Relaxed structures from a DFT study of the aqueous cleavage of the Si-N bond of Si(OH)3-NH2 (a cluster model of silicon nitride) by acid hydrolysis with H3O⁺; 6 further explicit waters

They can include metastable forms and fragments. Learned potentials proposed many of the starting structures.

The reactants' complex (20 H, 1 N, 10 O and 1 Si atoms, charge +1, singlet), relaxed in B3LYP-D4 in a continuum of water:
32
pbc="F F F"
O 1.322 -1.058 -2.593
Si 0.98 0.036 -1.467
O 1.654 1.448 -1.86
O 1.313 -0.478 0.037
N -0.826 0.281 -1.489
O 1.302 3.205 0.125
O -0.604 -1.82 1.55
O -0.835 0.67 2.734
O -0.019 -3.329 -2.461
O -1.356 2.228 0.465
O 1.708 1.263 1.996
O -1.932 -2.28 -0.795
H 0.847 -1.944 -2.59
H 1.597 2.19 -1.196
H 1.545 0.171 0.765
H -1.349 -0.599 -1.28
H -1.16 0.616 -2.402
H -1.117 0.997 -0.772
H 1.727 4.073 0.187
H 1.604 2.683 0.906
H 0.168 -1.491 1.036
H -0.27 -2.562 2.079
H -1.262 0.713 3.603
H -0.863 -0.276 2.453
H -0.4 -3.6 -3.311
H -0.789 -3.069 -1.899
H -0.529 2.744 0.371
H -1.246 1.736 1.309
H 0.845 1.113 2.459
H 2.408 1.109 2.648
H -1.593 -2.252 0.132
H -2.87 -2.517 -0.74

The products' complex (20 H, 1 N, 10 O and 1 Si atoms, charge +1, singlet), relaxed in B3LYP-D4 in a continuum of water:
32
pbc="F F F"
O 0.374 1.149 1.575
Si -1.202 0.784 1.834
O -2.022 2.028 2.508
O -1.249 -0.506 2.832
N -0.021 -0.45 -2.542
O -1.347 1.991 -1.807
O 2.17 -0.878 1.151
O 0.084 -2.573 1.613
O -1.44 -1.945 -0.564
O -2 0.51 0.427
O 1.119 2.454 -0.606
O 2.501 0.144 -1.379
H 0.629 1.707 0.779
H -1.619 2.502 3.25
H -0.788 -1.324 2.523
H -0.528 0.456 -2.508
H -0.505 -1.115 -1.904
H -2.023 2.572 -2.185
H 0.96 -2.137 1.468
H 0.957 -0.302 -2.213
H 1.592 -0.123 1.422
H 2.924 -0.867 1.761
H 0.265 -3.446 1.993
H -0.019 -0.818 -3.498
H 2.531 -0.293 -0.493
H -2.159 -2.568 -0.746
H -1.886 -0.393 0.028
H -1.747 1.57 -1.01
H 0.291 2.429 -1.135
H 1.682 1.741 -0.983
H 3.383 0.041 -1.767
H -0.91 -2.339 0.173

An intermediate (20 H, 1 N, 10 O and 1 Si atoms, charge +1, singlet), relaxed in B3LYP-D4 in a continuum of water:
32
pbc="F F F"
O 0.897 0.028 -1.217
Si 1.474 -0.895 0.035
O 0.692 0.204 1.356
O 0.609 -2.201 0.52
N 2.349 -2.017 -1.276
O -1.36 -2.276 2.389
O -1.437 -0.956 -2.38
O -2.663 0.963 -0.9
O -0.374 2.464 -0.986
O 2.976 -0.556 0.656
O -1.925 0.31 1.612
O 1.169 2.757 1.25
H 0.492 0.913 -1.051
H 0.973 1.178 1.368
H -0.05 -2.169 1.257
H 3.038 -1.499 -1.831
H 1.681 -2.423 -1.939
H -1.067 -2.265 3.313
H 2.846 -2.801 -0.842
H -1.722 -1.376 2.224
H -0.543 -0.675 -2.08
H -1.439 -0.817 -3.34
H -2.351 0.244 -1.511
H -3.57 1.179 -1.164
H -1.288 2.09 -0.971
H -0.315 2.996 -1.794
H -0.313 0.223 1.447
H 3.014 -0.045 1.477
H -2.298 0.551 0.723
H -2.206 1.008 2.223
H 2.073 3.013 1.007
H 0.637 2.852 0.425

An intermediate (20 H, 1 N, 10 O and 1 Si atoms, charge +1, singlet), relaxed in B3LYP-D4 in a continuum of water:
32
pbc="F F F"
O -0.749 0.033 -2.116
Si 0.896 -0.008 -1.745
O 2.043 0.022 -2.963
O 1.373 -0.496 -0.218
N 0.754 -1.94 -2.156
O -0.443 -0.076 3.043
O -0.146 -2.136 1.309
O -2.301 -1.105 -0.121
O -0.971 2.784 0.133
O -2.182 0.94 1.397
O 1.671 1.278 1.842
O 0.911 1.709 -1.426
H -1.128 0.925 -2.126
H 2.375 0.904 -3.181
H 1.522 0.216 0.453
H 1.649 -2.42 -2.03
H 0.463 -2.103 -3.124
H 0.075 -2.42 -1.558
H -0.327 -0.953 2.595
H -0.658 -0.255 3.971
H 0.504 -1.653 0.737
H 0.219 -3.021 1.457
H -1.813 -0.782 -0.915
H -1.643 -1.664 0.353
H -1.568 3.28 -0.448
H -1.698 1.691 0.868
H -2.292 0.129 0.759
H -1.546 0.617 2.119
H 0.993 0.863 2.42
H 2.512 1.147 2.305
H -0.263 2.404 -0.462
H 1.765 2.089 -1.174
